Relaxed surfaces of SiN (Pbca)

Miller indices refer to the conventional cell with roughly a = 6.9 Å, b = 5.3 Å, c = 4.8 Å. A slab's termination, or an adsorbate's site, needn't be the most stable one. Unless it was free, the lattice is the bulk crystal's, which may come from another functional.

A (100) slab (16 N and 16 Si atoms), relaxed in r2SCAN:
32
Lattice="4.8588 0 0 0 5.3149 0 0 0 26.15" pbc="T T F"
Si 2.562 0.442 6.851
Si 0.133 2.215 6.851
N 4.254 0.676 7.217
N 1.824 1.981 7.217
N 4.271 3.33 8.014
N 1.842 4.643 8.014
Si 2.578 3.099 8.316
Si 0.148 4.874 8.316
Si 4.714 0.426 10.518
Si 2.284 2.232 10.518
N 3.028 0.692 10.851
N 0.598 1.966 10.851
N 3.024 3.347 11.645
N 0.595 4.625 11.645
Si 4.713 3.081 11.973
Si 2.284 4.891 11.973
Si 2.575 0.424 14.177
Si 0.146 2.234 14.177
N 4.264 0.689 14.505
N 1.834 1.968 14.505
N 4.26 3.349 15.299
N 1.831 4.623 15.299
Si 2.574 3.083 15.632
Si 0.145 4.889 15.632
Si 4.71 0.441 17.834
Si 2.281 2.216 17.834
N 3.017 0.672 18.136
N 0.588 1.985 18.136
N 3.034 3.334 18.933
N 0.605 4.639 18.933
Si 4.726 3.1 19.299
Si 2.297 4.873 19.299

A (210) slab (32 N and 32 Si atoms), relaxed in r2SCAN:
64
Lattice="4.8588 0 0 0 12.9039 0 0 0 24.3311" pbc="T T F"
N 2.985 1.035 7.138
N 4.303 7.487 7.138
Si 4.589 0.88 7.277
Si 4.704 3.929 7.25
Si 2.7 7.332 7.277
Si 2.584 10.38 7.25
N 0.594 2.344 7.406
N 1.835 8.795 7.406
N 3.01 3.893 7.629
N 4.278 10.345 7.629
Si 2.26 2.31 7.928
Si 0.169 8.762 7.928
Si 2.236 5.28 8.324
Si 0.193 11.732 8.324
N 0.595 4.85 8.522
N 1.835 11.302 8.522
N 3.009 5.626 9.858
N 4.279 12.078 9.858
Si 4.699 5.249 10.028
Si 2.589 11.701 10.028
Si 2.532 1.851 10.262
Si 4.756 8.303 10.262
N 1.834 0.269 10.582
N 0.596 6.721 10.582
N 4.241 1.843 10.674
N 3.047 8.295 10.674
Si 0.143 0.288 11.002
Si 2.287 6.74 11.002
Si 0.115 3.296 11.328
Si 2.314 9.748 11.328
N 1.804 2.907 11.446
N 0.625 9.359 11.446
N 4.234 3.545 12.885
N 3.055 9.997 12.885
Si 2.545 3.156 13.003
Si 4.744 9.608 13.003
Si 2.572 6.164 13.329
Si 4.716 12.616 13.329
N 1.812 4.609 13.657
N 4.263 6.183 13.749
N 0.618 11.06 13.657
N 3.025 12.635 13.749
Si 0.103 4.601 14.069
Si 2.326 11.053 14.069
Si 2.27 1.203 14.303
Si 0.16 7.655 14.303
N 0.579 0.826 14.473
N 1.85 7.278 14.473
N 3.024 1.602 15.809
N 4.264 8.054 15.809
Si 4.665 1.172 16.007
Si 2.623 7.624 16.007
Si 4.689 4.141 16.403
Si 2.599 10.593 16.403
N 0.581 2.559 16.702
N 1.849 9.011 16.702
N 3.024 4.108 16.925
N 4.265 10.56 16.925
Si 2.275 2.523 17.081
Si 2.159 5.572 17.054
Si 0.155 8.975 17.081
Si 0.27 12.024 17.054
N 0.556 5.417 17.193
N 1.874 11.869 17.193

A (430) slab (72 N and 72 Si atoms), relaxed in r2SCAN:
144
Lattice="4.8588 0 0 0 30.5551 0 0 0 24.3327" pbc="T T F"
N 0.708 3.383 6.417
N 1.721 18.661 6.417
Si 2.263 3.174 7.049
Si 0.167 18.452 7.049
Si 4.744 4.567 7.133
N 0.66 13.851 7.108
Si 2.544 19.845 7.133
N 1.77 29.128 7.108
N 3.085 4.815 7.2
N 4.203 20.093 7.2
Si 2.222 13.533 7.424
Si 0.208 28.81 7.424
Si 2.739 8.336 7.601
N 4.348 8.449 7.573
Si 4.549 23.613 7.601
N 2.94 23.726 7.573
N 1.867 9.785 7.925
N 0.562 25.063 7.925
N 0.639 5.601 8.246
Si 2.297 6.051 8.157
N 1.79 20.878 8.246
Si 0.133 21.328 8.157
Si 2.656 11.314 8.276
Si 4.633 26.592 8.276
N 3.074 14.708 8.405
N 4.214 29.985 8.405
Si 4.788 14.413 8.514
Si 2.501 29.69 8.514
Si 0.23 9.568 8.569
N 4.31 11.127 8.638
Si 2.2 24.846 8.569
N 2.978 26.405 8.638
N 1.797 0.582 9.211
Si 2.504 2.168 9.242
N 0.632 15.859 9.211
Si 4.784 17.446 9.242
Si 0.111 0.469 9.621
N 4.213 2.077 9.643
Si 0.177 12.369 9.645
Si 2.318 15.746 9.621
N 3.076 17.354 9.643
Si 2.253 27.646 9.645
N 3.043 6.05 9.734
N 1.853 11.872 9.698
N 4.245 21.327 9.734
N 0.576 27.15 9.698
Si 4.731 5.632 9.821
Si 2.557 20.91 9.821
N 1.781 2.983 10.629
Si 0.092 3.379 10.584
N 0.648 18.26 10.629
Si 2.337 18.657 10.584
N 0.627 6.937 10.684
N 1.803 22.215 10.684
Si 4.799 8.563 10.752
Si 2.489 23.841 10.752
Si 2.316 6.87 11.102
N 3.081 8.458 11.144
Si 0.114 22.148 11.102
N 4.207 23.735 11.144
N 4.301 12.191 11.221
N 2.987 27.469 11.221
Si 2.605 11.858 11.266
Si 4.683 27.136 11.266
Si 2.596 14.79 11.84
Si 4.693 30.068 11.84
Si 2.333 9.709 12.129
N 1.861 13.211 12.063
Si 0.097 24.986 12.129
N 0.569 28.488 12.063
Si 2.526 2.941 12.204
N 4.202 3.373 12.155
N 0.657 9.277 12.177
Si 4.762 18.219 12.204
N 3.086 18.651 12.155
N 1.773 24.555 12.177
N 4.29 14.717 12.27
N 2.998 29.995 12.27
Si 0.166 13.138 12.493
Si 2.263 28.415 12.493
N 0.558 0.459 13.112
Si 2.254 0.792 13.066
N 1.872 15.737 13.112
Si 0.176 16.07 13.066
N 1.778 4.193 13.189
Si 2.543 5.78 13.231
N 0.652 19.47 13.189
Si 4.745 21.058 13.231
Si 0.06 4.087 13.581
N 4.232 5.713 13.649
Si 2.37 19.365 13.581
N 3.056 20.991 13.649
Si 4.767 9.271 13.748
N 3.078 9.668 13.704
Si 2.522 24.549 13.748
N 4.211 24.945 13.704
Si 0.128 7.018 14.512
Si 2.302 22.296 14.512
N 3.006 0.778 14.635
N 1.816 6.601 14.598
N 4.283 16.056 14.635
N 0.614 21.878 14.598
Si 4.682 0.282 14.687
N 0.646 10.574 14.69
Si 4.748 12.182 14.712
Si 2.606 15.559 14.687
N 1.783 25.851 14.69
Si 2.541 27.459 14.712
Si 2.355 10.482 15.091
N 3.062 12.069 15.122
Si 0.075 25.76 15.091
N 4.226 27.346 15.122
N 0.548 1.523 15.695
N 1.881 16.801 15.695
Si 4.629 3.082 15.764
Si 2.358 13.515 15.818
Si 2.659 18.36 15.764
Si 0.071 28.793 15.818
N 0.644 13.22 15.928
N 1.785 28.498 15.928
Si 2.203 1.336 16.057
N 4.219 7.049 16.087
Si 0.226 16.614 16.057
N 3.069 22.327 16.087
Si 2.562 6.6 16.176
Si 4.726 21.877 16.176
N 2.992 2.865 16.407
N 4.296 18.143 16.407
Si 2.12 4.315 16.732
Si 0.31 19.592 16.732
N 0.511 4.201 16.76
N 1.919 19.479 16.76
Si 4.651 14.395 16.909
Si 2.637 29.673 16.909
N 1.774 7.835 17.133
N 0.655 23.113 17.133
Si 0.114 8.083 17.2
N 3.089 14.077 17.225
Si 2.315 23.361 17.2
N 4.199 29.355 17.225
Si 2.596 9.476 17.284
Si 4.692 24.754 17.284
N 4.151 9.267 17.916
N 3.138 24.545 17.916

A (110) slab (24 N and 24 Si atoms), relaxed in r2SCAN:
48
Lattice="4.8588 0 0 0 9.0423 0 0 0 26.0558" pbc="T T F"
N 0.635 2.21 6.913
N 1.799 7.097 7.065
Si 2.185 1.795 7.196
Si 2.564 8.47 7.643
Si 0.41 6.907 7.903
N 4.22 8.255 8.052
Si 4.74 2.505 8.379
N 3.027 2.814 8.373
Si 0.109 0.351 9.176
N 1.782 8.894 9.167
N 0.594 3.779 9.345
Si 4.736 5.305 9.659
Si 2.28 3.614 9.753
N 3.036 5.2 10.001
Si 2.549 8.63 10.699
N 4.233 9.014 10.706
N 0.603 5.885 11.129
Si 2.293 6.313 11.163
N 1.818 0.8 11.717
Si 2.555 2.383 11.867
Si 0.128 0.675 12.092
N 4.246 2.247 12.295
Si 4.721 5.636 12.702
N 3.027 6.008 12.721
N 1.832 3.034 13.335
Si 0.138 3.406 13.354
N 0.613 6.795 13.761
Si 4.731 8.367 13.964
Si 2.304 6.659 14.189
N 3.04 8.242 14.339
Si 2.565 2.729 14.893
N 4.256 3.157 14.926
N 0.625 0.029 15.35
Si 2.31 0.413 15.357
N 1.823 3.842 16.055
Si 2.579 5.428 16.303
Si 0.123 3.737 16.397
N 4.265 5.264 16.711
N 3.077 0.148 16.889
Si 4.75 8.692 16.88
N 1.832 6.229 17.683
Si 0.119 6.537 17.677
N 0.639 0.788 18.004
Si 4.449 2.135 18.153
Si 2.295 0.572 18.413
Si 2.673 7.248 18.859
N 3.06 1.945 18.99
N 4.224 6.833 19.143
